Relaxed point defects in CdZn4S5 (I-4)

Each is one defect in a periodic cell, named by the atoms that it adds and removes. Nearby atoms may have rearranged, and its site needn't be the most stable one. Unless it was free, the lattice is the bulk crystal's, which may come from another functional.

S in place of one Zn atom (Cd5S26Zn19, charge +1, atomic moments summing to 0.7 μB), relaxed in r2SCAN+rVV10:
50
Lattice="0 8.6258 -5.4704 8.6258 0 -5.4704 -4.3129 -4.3129 -8.2057" pbc="T T T"
Zn 1.718 3.458 -16.431
S 3.388 2.486 -15.139
S 5.245 6.13 -15.124
S 0.041 4.291 -15.032
Cd 4.319 -4.254 -13.663
Zn -0.879 2.622 -13.684
Cd 4.316 4.311 -13.688
Zn 2.602 0.9 -13.626
S 0.878 1.85 -12.393
S 2.515 -3.354 -12.194
S -2.51 3.399 -12.213
S 6.117 3.376 -12.198
S 2.542 5.198 -12.162
S 4.151 0.115 -12.131
Zn -3.591 1.728 -11.064
Cd 0.161 -0.087 -11.014
Zn 6.926 5.216 -11.005
Zn 3.455 -1.675 -10.873
Zn 5.139 1.732 -10.858
Zn 1.7 3.445 -10.914
Zn -1.692 5.132 -10.886
Zn 3.471 6.927 -10.933
S -3.326 -2.437 -9.88
S 5.262 6.142 -9.686
S -1.879 0.827 -9.639
S 3.371 2.529 -9.597
S 6.806 0.928 -9.455
S -0.016 4.243 -9.529
S 1.809 -0.962 -9.386
S -2.756 -0.795 -8.646
Zn 7.657 2.706 -8.292
Zn 5.989 -0.849 -8.203
Zn 2.645 0.843 -8.186
Cd 4.341 4.357 -8.173
Zn 0.865 5.968 -8.188
Zn 0.886 -2.683 -8.126
Zn -0.81 2.651 -8.066
S -0.889 6.871 -6.956
S 0.926 1.748 -6.904
S -0.829 -1.936 -6.83
S 4.323 -0.011 -6.822
S 6.165 3.414 -6.704
S 2.492 5.225 -6.715
Zn 5.207 1.68 -5.5
Zn 1.685 3.433 -5.495
Cd -0.02 -0.056 -5.433
S 3.416 2.49 -4.258
S -0.027 4.313 -4.174
S 1.837 -0.954 -3.97
Zn 2.808 0.79 -2.835

S in place of one Zn atom (Cd5S26Zn19, charge +3, atomic moments summing to 0.7 μB), loosely relaxed in r2SCAN+rVV10:
50
Lattice="0 8.6258 -5.4704 8.6258 0 -5.4704 -4.3129 -4.3129 -8.2057" pbc="T T T"
Cd 4.302 4.243 -19.045
Zn 1.658 3.461 -16.446
S 3.36 2.556 -15.151
S 0.005 4.273 -15.008
Zn 2.472 0.929 -13.811
Zn -0.867 2.559 -13.675
Cd 4.311 4.39 -13.72
S 4.331 0.05 -12.466
S 0.903 1.799 -12.369
S 2.472 -3.372 -12.223
S -2.466 3.336 -12.164
S 6.115 3.441 -12.248
S 2.513 5.232 -12.164
Cd 0.064 -0.088 -10.973
Zn -3.646 1.711 -11.045
Zn 6.925 5.241 -10.993
Zn 3.482 -1.777 -10.933
Zn 5.292 1.798 -10.892
Zn 1.712 3.443 -10.94
Zn -1.672 5.086 -10.87
Zn 3.47 6.953 -10.928
S 5.29 -2.442 -9.706
S 3.41 2.414 -9.744
S 5.239 6.131 -9.689
S -3.424 -2.263 -9.558
S 1.871 -0.934 -9.498
S 0.027 4.246 -9.541
S -2.009 0.809 -9.428
S 6.854 0.926 -9.447
Zn 0.984 -2.683 -8.269
S -2.737 -0.766 -8.28
Zn 7.607 2.757 -8.268
Cd 4.256 4.3 -8.28
Zn 5.999 -0.83 -8.177
Zn 2.666 0.837 -8.217
Zn 0.874 5.964 -8.177
Zn -0.786 2.705 -8.051
S -0.885 6.859 -6.967
S 0.952 1.762 -6.949
S -0.64 -1.986 -6.776
S 4.31 -0.005 -6.832
S 6.052 3.398 -6.738
S 2.499 5.194 -6.731
Zn 5.135 1.679 -5.479
Zn 1.669 3.433 -5.498
Cd 0.058 0.013 -5.407
S 3.348 2.487 -4.202
S -0.036 4.305 -4.164
S 1.833 -0.941 -3.941
Zn 2.795 0.789 -2.8

Cd in place of one S atom (Cd6S24Zn20, charge +2), relaxed in r2SCAN+rVV10:
50
Lattice="0 8.6258 -5.4704 8.6258 0 -5.4704 -4.3129 -4.3129 -8.2057" pbc="T T T"
Zn 1.631 3.436 -16.459
S 3.405 2.56 -15.194
S 0 4.307 -15.045
Zn 2.267 1.041 -13.987
Zn -0.903 2.644 -13.692
Cd 4.323 4.324 -13.644
S 0.896 1.854 -12.404
Cd 4.32 0.001 -12.311
S 2.479 -3.409 -12.234
S -2.508 3.374 -12.198
S 6.19 3.43 -12.243
S 2.511 5.25 -12.208
Cd -0.008 0.001 -10.988
Zn -3.472 1.667 -10.975
Zn 1.691 3.506 -10.956
Zn -1.696 5.119 -10.942
Zn 6.973 5.227 -10.95
Zn 3.467 6.942 -10.934
Zn 5.363 2.074 -10.651
Zn 3.274 -2.059 -10.622
S -3.386 -2.538 -9.709
S 5.267 -2.473 -9.671
S 3.355 2.448 -9.694
S 5.228 6.091 -9.687
S 0.005 4.318 -9.582
S -1.829 0.951 -9.476
S 1.75 -0.92 -9.422
S 6.858 0.917 -9.437
Zn -2.239 -1.033 -8.5
Zn 0.84 -2.673 -8.164
Zn 5.998 -0.837 -8.17
Zn 2.646 0.828 -8.163
Zn -0.792 2.621 -8.221
Zn 7.817 2.664 -8.217
Cd 4.252 4.305 -8.211
Zn 0.855 5.993 -8.201
S 0.945 1.819 -6.95
S -0.916 6.826 -6.96
S -0.904 -1.83 -6.88
S 4.327 0.002 -6.821
S 6.135 3.367 -6.754
S 2.487 5.241 -6.726
Cd 0.055 0.026 -5.462
Zn 5.13 1.706 -5.456
Zn 1.69 3.458 -5.485
Cd 0.017 8.601 -5.469
S 3.37 2.491 -4.205
S 0.004 4.314 -4.124
S 1.829 -0.957 -3.999
Zn 2.646 0.808 -2.774

Cd in place of one S atom (Cd6S24Zn20, charge +4), relaxed in r2SCAN+rVV10:
50
Lattice="0 8.6258 -5.4704 8.6258 0 -5.4704 -4.3129 -4.3129 -8.2057" pbc="T T T"
Zn 1.657 3.445 -16.525
S 3.431 2.631 -15.238
S 0.017 4.28 -15.087
Zn 2.204 1.128 -14.186
Zn -1.03 2.677 -13.82
Cd -4.267 4.263 -13.664
Cd 4.388 4.332 -13.652
S 0.934 1.838 -12.404
S 2.494 -3.398 -12.274
S 2.553 5.276 -12.256
S -2.46 3.346 -12.191
S 6.211 3.435 -12.247
Cd 2.777 0.584 -11.235
Cd -0.313 0 -10.985
Zn -3.483 1.658 -10.995
Zn -1.696 5.125 -10.959
Zn 7.012 5.226 -10.97
Zn 1.677 3.648 -10.942
Zn 3.481 6.959 -10.936
Zn 5.541 2.178 -10.558
Zn 3.271 -2.286 -10.531
S -3.369 -2.564 -9.691
S 5.298 -2.444 -9.682
S 3.427 2.484 -9.695
S 5.257 6.092 -9.733
S -0.013 4.315 -9.582
S 1.749 -0.909 -9.47
S 6.909 0.893 -9.398
S -1.935 0.974 -9.384
Zn -2.222 -1.068 -8.512
Zn -0.787 2.621 -8.218
Zn 7.875 2.65 -8.204
Zn 0.856 5.992 -8.223
Zn 0.779 -2.802 -8.106
Zn 6.032 -0.847 -8.142
Cd 4.359 4.417 -8.149
Zn 2.663 0.833 -8.039
S 0.935 1.811 -6.959
S -0.88 6.82 -6.959
S -0.891 -1.823 -6.888
S 4.368 0.004 -6.81
S 2.482 5.188 -6.75
S 6.196 3.373 -6.732
Cd 0.076 0.015 -5.458
Zn 5.143 1.725 -5.466
Zn 1.669 3.427 -5.48
S 3.365 2.456 -4.234
S 0.014 4.305 -4.124
S 1.848 -0.978 -4.011
Zn 2.618 0.795 -2.788

Cd in place of one S atom (Cd6S24Zn20, charge -2), relaxed in r2SCAN+rVV10:
50
Lattice="0 8.6258 -5.4704 8.6258 0 -5.4704 -4.3129 -4.3129 -8.2057" pbc="T T T"
Zn 1.723 3.468 -16.283
S 3.462 2.586 -15.078
S -0.028 4.351 -14.99
S 5.209 6.005 -15.021
Zn 2.623 0.856 -13.794
Zn -0.864 2.609 -13.685
Cd 4.613 4.181 -13.009
S 4.167 -0.261 -12.395
S 0.94 1.81 -12.448
S 2.471 -3.448 -12.19
S -2.476 3.367 -12.187
S 2.399 5.304 -12.175
Zn 4.474 1.9 -11.68
Cd 6.766 3.044 -11.654
Zn 6.39 5.562 -11.48
Cd 0.043 -0.027 -10.981
Zn 1.647 3.493 -10.957
Zn 3.478 -1.854 -10.855
Zn -3.513 1.658 -10.936
Zn -1.741 5.161 -10.884
Zn 3.416 6.954 -10.903
S -3.352 -2.461 -9.705
S 3.296 2.423 -9.695
S 6.707 1.072 -9.566
S -0.008 4.311 -9.566
S 5.185 6.255 -9.564
S 1.826 -0.974 -9.467
S -1.771 0.898 -9.525
Zn 6.075 -0.803 -8.37
Cd 4.304 4.26 -8.329
Zn -2.624 -0.819 -8.228
Zn 2.815 0.726 -8.216
Zn -0.626 2.481 -8.223
Zn 7.811 2.63 -8.248
Zn 0.874 5.995 -8.211
Cd -4.247 -4.216 -8.148
Zn 0.783 -2.578 -8.138
S 1.209 1.699 -6.953
S -0.806 7.059 -7.041
S -1.001 -1.791 -6.879
S 4.458 -0.079 -6.827
S 6.104 3.373 -6.804
S 2.523 5.215 -6.76
Cd -0.072 0.113 -5.477
Zn 5.207 1.679 -5.493
Zn 1.674 3.449 -5.463
S 3.429 2.465 -4.232
S -0.015 4.329 -4.145
S 1.77 -0.881 -4.007
Zn 2.636 0.853 -2.746

Cd in place of one S atom (Cd6S24Zn20, charge -4), loosely relaxed in r2SCAN+rVV10:
50
Lattice="0 8.6258 -5.4704 8.6258 0 -5.4704 -4.3129 -4.3129 -8.2057" pbc="T T T"
Zn 1.683 3.495 -16.319
S 3.386 2.517 -15.177
S 5.232 6.095 -15.124
S -0.025 4.36 -14.966
Zn 2.646 0.858 -13.781
Zn -0.846 2.612 -13.646
Cd -4.235 4.302 -13.614
Cd 4.898 3.963 -13.301
S 4.219 -0.144 -12.397
S 0.968 1.8 -12.443
S 2.526 5.263 -12.322
S 2.524 -3.426 -12.178
S -2.423 3.388 -12.127
Zn 4.689 2.044 -11.526
Zn 6.121 5.307 -11.404
Cd 0.075 -0.031 -10.965
Zn 1.783 3.516 -11.033
Zn 3.521 -1.734 -10.9
Zn -1.661 5.242 -10.883
Zn 3.345 6.9 -10.933
Zn -3.411 1.654 -10.845
S 0.146 4.411 -9.684
S -3.306 -2.518 -9.623
S 3.287 2.407 -9.642
S 1.857 -0.955 -9.465
S -1.689 0.865 -9.492
S 5.073 6.278 -9.52
S 6.796 0.836 -9.285
Zn -1.366 3.012 -8.452
Cd 4.336 4.224 -8.312
Zn -2.61 -0.806 -8.214
Zn 7.862 2.563 -8.198
Zn 0.881 5.989 -8.155
Zn 0.836 -2.571 -8.126
Zn 6.123 -1.007 -8.149
Zn 2.721 0.768 -8.129
S -0.942 -1.746 -6.909
S 1.085 1.78 -6.936
S 4.407 -0.103 -6.79
S 6.136 3.348 -6.778
S -0.81 6.79 -6.81
S 2.569 5.21 -6.718
Cd -1.585 2.954 -5.909
Zn 5.254 1.625 -5.5
Cd -0.085 0.152 -5.448
Zn 1.736 3.407 -5.437
S 3.503 2.431 -4.219
S 1.751 -0.891 -3.981
S 0.164 4.272 -3.988
Zn 2.649 0.841 -2.744

Cd in place of one S atom (Cd6S24Zn20, charge +1, atomic moments summing to 0.5 μB), relaxed in r2SCAN+rVV10:
50
Lattice="0 8.6258 -5.4704 8.6258 0 -5.4704 -4.3129 -4.3129 -8.2057" pbc="T T T"
Zn 1.624 3.361 -16.394
S 3.384 2.464 -15.121
S -0.016 4.3 -15.022
Zn 2.3 0.883 -13.853
Zn -0.933 2.642 -13.675
Cd 4.321 4.329 -13.693
S 0.858 1.853 -12.408
S 6.22 3.519 -12.26
S 2.413 -3.525 -12.234
Cd 4.306 -0.002 -12.231
S -2.541 3.405 -12.191
S 2.526 5.219 -12.189
Cd 0.013 -0.012 -10.981
Zn -3.474 1.682 -10.956
Zn 5.471 1.908 -10.851
Zn 1.706 3.459 -10.944
Zn -1.726 5.153 -10.913
Zn 6.989 5.266 -10.948
Zn 3.47 6.936 -10.934
Zn 3.174 -1.925 -10.831
S 3.429 2.378 -9.789
S 5.171 -2.438 -9.739
S 5.22 6.066 -9.68
S -3.331 -2.426 -9.623
S 0.021 4.342 -9.592
S -1.776 1.012 -9.506
S 1.709 -0.957 -9.39
S 6.92 0.944 -9.388
Zn -2.265 -0.851 -8.34
Cd 4.231 4.233 -8.268
Cd -4.304 -4.267 -8.22
Zn 5.983 -0.849 -8.223
Zn 2.644 0.829 -8.226
Zn -0.783 2.666 -8.203
Zn 7.844 2.682 -8.161
Zn 0.865 6.017 -8.209
Zn 0.844 -2.698 -8.129
S 0.966 1.822 -6.963
S -0.907 6.868 -6.974
S -0.878 -1.832 -6.853
S 4.304 -0.025 -6.856
S 6.079 3.323 -6.785
S 2.497 5.234 -6.745
Cd 0.061 0.038 -5.455
Zn 5.128 1.65 -5.476
Zn 1.694 3.463 -5.485
S 3.38 2.488 -4.215
S 0.011 4.324 -4.117
S 1.852 -0.922 -3.986
Zn 2.636 0.856 -2.735

Cd in place of one S atom (Cd6S24Zn20, charge +3, atomic moments summing to 0.5 μB), relaxed in r2SCAN+rVV10:
50
Lattice="0 8.6258 -5.4704 8.6258 0 -5.4704 -4.3129 -4.3129 -8.2057" pbc="T T T"
Zn 1.633 3.439 -16.489
S 3.412 2.601 -15.22
S 0.001 4.297 -15.062
Zn 2.274 1.054 -14.097
Zn -0.942 2.651 -13.739
Cd -4.274 4.268 -13.668
Cd 4.346 4.325 -13.646
S 0.927 1.827 -12.393
S 2.48 -3.424 -12.267
S -2.479 3.357 -12.189
S 6.195 3.441 -12.242
S 2.517 5.263 -12.235
Cd 3.166 0.493 -11.482
Cd -0.179 0.013 -10.951
Zn -3.473 1.663 -10.972
Zn 1.649 3.581 -10.953
Zn -1.693 5.126 -10.952
Zn 7 5.229 -10.961
Zn 3.473 6.947 -10.939
Zn 3.289 -2.178 -10.613
Zn 5.467 2.134 -10.599
S -3.394 -2.55 -9.693
S 5.28 -2.471 -9.673
S 3.369 2.472 -9.698
S 5.244 6.092 -9.716
S -0.01 4.33 -9.566
S 1.763 -0.879 -9.469
S 6.88 0.902 -9.41
S -1.903 0.961 -9.396
Zn -2.264 -1.054 -8.487
Zn 0.813 -2.704 -8.162
Zn 6.003 -0.845 -8.16
Zn -0.791 2.625 -8.209
Zn 7.834 2.658 -8.208
Cd 4.305 4.377 -8.179
Zn 0.86 6.005 -8.2
Zn 2.643 0.848 -8.091
S -0.904 6.829 -6.96
S -0.902 -1.821 -6.889
S 0.937 1.827 -6.938
S 4.338 0.005 -6.818
S 6.142 3.356 -6.755
S 2.487 5.216 -6.729
Cd 0.059 0.018 -5.457
Zn 5.127 1.712 -5.453
Zn 1.686 3.45 -5.462
S 3.369 2.48 -4.201
S 0.007 4.314 -4.114
S 1.838 -0.966 -4.008
Zn 2.616 0.804 -2.775

Cd in place of one S atom (Cd6S24Zn20, charge -1, atomic moments summing to 0.5 μB), relaxed in r2SCAN+rVV10:
50
Lattice="0 8.6258 -5.4704 8.6258 0 -5.4704 -4.3129 -4.3129 -8.2057" pbc="T T T"
Zn 1.655 3.458 -16.394
S 3.391 2.493 -15.211
S -0.018 4.344 -15.022
S 5.193 5.956 -14.954
Zn 2.609 0.802 -13.821
Zn -0.853 2.626 -13.689
Cd 4.398 3.97 -13.296
S 0.965 1.829 -12.459
S 4.179 -0.242 -12.357
S 2.496 -3.437 -12.204
S -2.467 3.411 -12.208
S 2.455 5.298 -12.2
Cd 6.478 2.995 -11.687
Zn 4.167 1.928 -11.629
Cd 0.048 0.008 -10.976
Zn 1.619 3.537 -10.955
Zn 7.037 5.32 -10.976
Zn 3.471 6.959 -10.95
Zn -3.374 1.718 -10.889
Zn -1.757 5.192 -10.888
Zn 3.468 -1.857 -10.815
S -3.358 -2.438 -9.727
S 5.246 6.189 -9.689
S 6.709 1.075 -9.633
S 3.209 2.462 -9.62
S -0.017 4.367 -9.571
S 1.813 -0.955 -9.453
S -1.721 0.936 -9.461
Zn 6.042 -0.801 -8.347
Zn 7.798 2.629 -8.295
Cd 4.332 4.298 -8.337
Cd -4.256 -4.23 -8.212
Zn 0.807 -2.598 -8.155
Zn -2.616 -0.806 -8.222
Zn 2.703 0.755 -8.163
Zn -0.656 2.609 -8.196
Zn 0.88 6.036 -8.206
S -0.871 6.954 -7.003
S -0.981 -1.795 -6.894
S 4.419 -0.03 -6.852
S 1.096 1.766 -6.898
S 6.105 3.345 -6.835
S 2.544 5.244 -6.78
Zn 5.214 1.683 -5.488
Zn 1.742 3.485 -5.476
Cd -0.036 0.051 -5.445
S 3.452 2.495 -4.229
S 0.126 4.383 -4.066
S 1.831 -0.893 -4.016
Zn 2.643 0.878 -2.761

Cd in place of one S atom (Cd6S24Zn20, charge -3, atomic moments summing to 0.6 μB), relaxed in r2SCAN+rVV10:
50
Lattice="0 8.6258 -5.4704 8.6258 0 -5.4704 -4.3129 -4.3129 -8.2057" pbc="T T T"
Zn 1.715 3.556 -16.323
S 3.397 2.501 -15.219
S 5.247 6.076 -15.11
S -0.008 4.362 -14.966
Zn 2.671 0.867 -13.768
Zn -0.838 2.609 -13.657
Cd 4.915 3.998 -13.442
S 0.979 1.816 -12.448
S 4.295 -0.022 -12.344
S 2.526 5.284 -12.301
S 2.566 -3.387 -12.195
S -2.44 3.372 -12.156
Zn 4.616 2.262 -11.586
Zn 6.061 5.188 -11.205
Cd 0.096 -0.03 -10.993
Zn 1.731 3.55 -11.014
Zn 3.553 -1.693 -10.924
Zn -3.406 1.644 -10.887
Zn -1.665 5.215 -10.917
Zn 3.309 6.956 -10.941
S 3.306 2.477 -9.66
S -3.325 -2.567 -9.586
S 0.064 4.346 -9.637
S 1.876 -0.947 -9.485
S -1.704 0.826 -9.524
S 5.021 6.35 -9.5
S 6.82 0.888 -9.356
Zn -1.255 2.806 -8.327
Cd 4.349 4.273 -8.275
Zn 6.11 -0.949 -8.193
Zn -2.623 -0.827 -8.207
Zn 2.736 0.794 -8.186
Zn 7.883 2.559 -8.162
Zn 0.852 -2.561 -8.142
Zn 0.813 5.951 -8.134
S 1.089 1.775 -6.968
S -0.938 -1.76 -6.913
S 4.4 -0.072 -6.821
S 6.153 3.357 -6.764
S -0.948 6.691 -6.817
S 2.54 5.214 -6.717
Cd -1.529 2.932 -5.804
Cd -0.029 0.103 -5.466
Zn 5.258 1.628 -5.497
Zn 1.774 3.386 -5.449
Cd 0.027 8.51 -5.445
S 3.503 2.409 -4.209
S 0.203 4.226 -3.991
S 1.722 -0.917 -3.938
Zn 2.643 0.83 -2.725

Zn in place of one S atom (Cd5S24Zn21, charge +4), relaxed in r2SCAN+rVV10:
50
Lattice="0 8.6258 -5.4704 8.6258 0 -5.4704 -4.3129 -4.3129 -8.2057" pbc="T T T"
Zn 1.67 3.427 -16.52
S 3.422 2.592 -15.221
S 0.023 4.268 -15.079
Zn 2.272 1.057 -14.113
Zn -1.064 2.693 -13.817
Cd -4.274 4.265 -13.662
Cd 4.406 4.32 -13.69
S 0.971 1.816 -12.382
S 2.496 -3.409 -12.262
S 6.234 3.427 -12.278
S 2.567 5.312 -12.31
S -2.475 3.35 -12.18
Cd -0.402 -0.044 -11.044
Zn -3.496 1.649 -10.993
Zn 1.702 3.718 -10.97
Zn -1.695 5.127 -10.96
Zn 7.009 5.213 -10.981
Zn 3.484 6.957 -10.93
Zn 2.298 0.883 -10.83
Zn 3.295 -2.186 -10.596
Zn 5.539 2.115 -10.64
S -3.362 -2.569 -9.69
S 5.298 -2.445 -9.699
S 3.454 2.481 -9.731
S 5.256 6.076 -9.732
S 0.004 4.317 -9.596
S 1.771 -0.854 -9.51
S 6.917 0.887 -9.429
S -1.934 0.965 -9.39
Zn -2.239 -1.067 -8.498
Zn 6.056 -0.86 -8.172
Zn -0.764 2.611 -8.242
Zn 7.876 2.627 -8.219
Zn 0.858 5.985 -8.218
Zn 0.749 -2.799 -8.106
Cd 4.369 4.414 -8.129
Zn 2.714 0.831 -8.002
S 0.954 1.807 -6.974
S -0.874 6.814 -6.96
S -0.898 -1.819 -6.886
S 4.409 -0.022 -6.806
S 6.2 3.347 -6.746
S 2.49 5.19 -6.746
Cd 0.091 0.016 -5.465
Zn 5.166 1.714 -5.466
Zn 1.662 3.431 -5.49
S 3.345 2.402 -4.265
S 0.011 4.293 -4.129
S 1.845 -0.993 -4.014
Zn 2.616 0.767 -2.776

Zn in place of one S atom (Cd5S24Zn21, charge -2), loosely relaxed in r2SCAN+rVV10:
50
Lattice="0 8.6258 -5.4704 8.6258 0 -5.4704 -4.3129 -4.3129 -8.2057" pbc="T T T"
Zn 1.761 3.447 -16.274
S 3.496 2.594 -15.015
S -0.015 4.334 -14.997
S 5.23 5.976 -14.963
Zn 2.65 0.85 -13.759
Zn -0.855 2.611 -13.666
Cd 4.605 4.152 -12.897
S 4.18 -0.261 -12.351
S 0.953 1.806 -12.434
S 2.495 -3.441 -12.166
S -2.477 3.372 -12.178
S 2.425 5.299 -12.136
Zn 6.673 3.089 -11.885
Zn 4.751 1.787 -11.472
Zn 6.677 5.365 -11.303
Cd 0.065 -0.031 -10.957
Zn -3.476 1.668 -10.885
Zn 1.661 3.472 -10.93
Zn -1.726 5.148 -10.858
Zn 3.469 6.959 -10.873
Zn 3.505 -1.864 -10.8
S -3.374 -2.444 -9.727
S 3.323 2.414 -9.683
S 6.674 1.066 -9.606
S 5.253 6.225 -9.578
S -1.742 0.885 -9.497
S 0.007 4.286 -9.543
S 1.838 -0.976 -9.433
Zn 6.094 -0.81 -8.348
Zn 7.777 2.647 -8.292
Cd 4.322 4.264 -8.314
Cd -4.242 -4.213 -8.159
Zn -2.627 -0.828 -8.215
Zn 2.812 0.737 -8.192
Zn 0.874 5.99 -8.203
Zn 0.808 -2.609 -8.135
Zn -0.609 2.465 -8.139
S -0.808 7.025 -7.007
S -0.988 -1.815 -6.881
S 1.222 1.702 -6.905
S 4.469 -0.076 -6.819
S 6.121 3.37 -6.783
S 2.536 5.221 -6.752
Cd -0.079 0.099 -5.476
Zn 5.216 1.673 -5.474
Zn 1.674 3.472 -5.444
S 3.435 2.474 -4.215
S -0.025 4.383 -4.14
S 1.784 -0.892 -4.003
Zn 2.634 0.852 -2.74

Zn in place of one S atom (Cd5S24Zn21, charge -4), loosely relaxed in r2SCAN+rVV10:
50
Lattice="0 8.6258 -5.4704 8.6258 0 -5.4704 -4.3129 -4.3129 -8.2057" pbc="T T T"
Zn 1.624 3.497 -16.331
S 3.352 2.45 -15.242
S 5.235 6.03 -15.055
S -0.04 4.4 -14.967
Zn 2.602 0.834 -13.779
Zn -0.859 2.633 -13.673
Cd 4.744 3.85 -13.479
S 0.952 1.82 -12.457
S 4.171 -0.224 -12.422
S 2.596 5.257 -12.338
S 2.494 -3.435 -12.189
S -2.444 3.446 -12.163
Zn 6.517 3.225 -11.914
Zn 4.838 1.797 -11.373
Zn 1.796 3.526 -11.06
Cd 0.077 -0.048 -11.008
Zn 3.507 -1.795 -10.859
Zn -3.366 1.691 -10.889
Zn -1.652 5.308 -10.912
Zn 3.276 6.921 -10.865
Zn 6.815 5.11 -10.747
S -3.329 -2.497 -9.683
S 3.305 2.387 -9.711
S 0.159 4.451 -9.734
S 5.115 6.247 -9.571
S 1.85 -0.944 -9.473
S -1.68 0.888 -9.539
S 6.751 0.786 -9.138
Zn -0.922 2.884 -8.36
Zn -2.598 -0.836 -8.264
Cd 4.321 4.208 -8.347
Cd -4.273 -4.29 -8.208
Zn 7.799 2.56 -8.235
Zn 0.902 6.078 -8.201
Zn 0.846 -2.532 -8.089
Zn 2.75 0.773 -8.138
Zn 6.122 -1.056 -8.048
S 1.125 1.847 -7.034
S -0.925 -1.652 -6.882
S 4.366 -0.143 -6.761
S 6.093 3.348 -6.776
S 2.565 5.234 -6.748
S -0.814 6.715 -6.749
Cd -1.087 0.892 -6.074
Zn 5.193 1.619 -5.512
Zn 1.679 3.429 -5.499
S 3.444 2.45 -4.241
S 1.622 -0.828 -4.075
S 0.139 4.309 -3.987
Zn 2.605 0.785 -2.81

Zn in place of one S atom (Cd5S24Zn21, charge +1, atomic moments summing to 0.5 μB), relaxed in r2SCAN+rVV10:
50
Lattice="0 8.6258 -5.4704 8.6258 0 -5.4704 -4.3129 -4.3129 -8.2057" pbc="T T T"
Zn 1.64 3.371 -16.368
S 3.383 2.45 -15.09
S -0.016 4.305 -15.012
Zn 2.35 0.847 -13.788
Zn -0.916 2.629 -13.673
Cd 4.318 4.352 -13.708
S 0.87 1.835 -12.39
S 6.203 3.51 -12.267
S 2.422 -3.52 -12.229
Zn 4.301 0.014 -12.189
S -2.531 3.394 -12.189
S 2.521 5.228 -12.194
Cd -0.023 -0.009 -10.953
Zn 3.214 -1.866 -10.902
Zn -3.49 1.685 -10.948
Zn 5.44 1.839 -10.925
Zn 1.715 3.46 -10.946
Zn -1.716 5.158 -10.927
Zn 6.98 5.25 -10.946
Zn 3.473 6.938 -10.932
S 5.177 -2.425 -9.761
S 3.441 2.381 -9.797
S 5.23 6.085 -9.67
S -3.348 -2.436 -9.62
S 0.024 4.344 -9.599
S -1.812 1.006 -9.473
S 1.735 -0.951 -9.424
S 6.904 0.947 -9.416
Zn -2.334 -0.851 -8.307
Cd 4.258 4.23 -8.268
Cd -4.307 -4.288 -8.219
Zn 5.986 -0.844 -8.233
Zn 2.641 0.837 -8.24
Zn -0.787 2.677 -8.205
Zn 7.833 2.671 -8.168
Zn 0.867 6.016 -8.208
Zn 0.852 -2.676 -8.145
S 0.963 1.825 -6.969
S -0.916 6.854 -6.978
S -0.886 -1.813 -6.866
S 4.3 -0.025 -6.863
S 6.094 3.32 -6.761
S 2.508 5.228 -6.751
Cd 0.072 0.041 -5.452
Zn 5.124 1.638 -5.471
Zn 1.692 3.464 -5.489
S 3.377 2.491 -4.213
S 0.009 4.321 -4.114
S 1.856 -0.918 -3.979
Zn 2.64 0.864 -2.728

Zn in place of one S atom (Cd5S24Zn21, charge +3, atomic moments summing to 0.5 μB), relaxed in r2SCAN+rVV10:
50
Lattice="0 8.6258 -5.4704 8.6258 0 -5.4704 -4.3129 -4.3129 -8.2057" pbc="T T T"
Zn 1.665 3.421 -16.473
S 3.401 2.543 -15.18
S 0.015 4.286 -15.061
Zn 2.376 0.97 -13.953
Zn -0.948 2.647 -13.745
Cd -4.282 4.265 -13.663
Cd 4.348 4.343 -13.703
S 0.937 1.815 -12.35
S 6.185 3.441 -12.267
S 2.529 5.275 -12.258
S 2.493 -3.42 -12.242
S -2.476 3.348 -12.187
Zn 2.819 0.638 -11.242
Cd -0.247 -0.003 -10.963
Zn -3.492 1.659 -10.973
Zn 1.657 3.616 -10.954
Zn -1.7 5.133 -10.962
Zn 6.996 5.214 -10.974
Zn 3.475 6.945 -10.936
Zn 3.343 -2.01 -10.733
Zn 5.44 2.09 -10.666
S -3.39 -2.557 -9.698
S 5.276 -2.44 -9.706
S 3.37 2.446 -9.729
S 5.249 6.086 -9.716
S -0.015 4.332 -9.576
S 1.765 -0.84 -9.509
S 6.866 0.907 -9.436
S -1.924 0.961 -9.39
Zn -2.27 -1.057 -8.485
Zn 0.815 -2.707 -8.17
Zn 6.004 -0.843 -8.172
Zn -0.793 2.624 -8.22
Zn 7.828 2.646 -8.216
Cd 4.346 4.374 -8.159
Zn 0.86 5.999 -8.202
Zn 2.647 0.852 -8.076
S -0.907 6.823 -6.968
S -0.894 -1.82 -6.9
S 0.932 1.827 -6.944
S 4.338 -0.002 -6.82
S 6.158 3.342 -6.738
S 2.498 5.205 -6.737
Cd 0.058 0.02 -5.457
Zn 1.684 3.443 -5.466
Zn 5.152 1.687 -5.45
S 3.37 2.454 -4.217
S 0.005 4.304 -4.121
S 1.836 -0.972 -4.01
Zn 2.622 0.789 -2.771
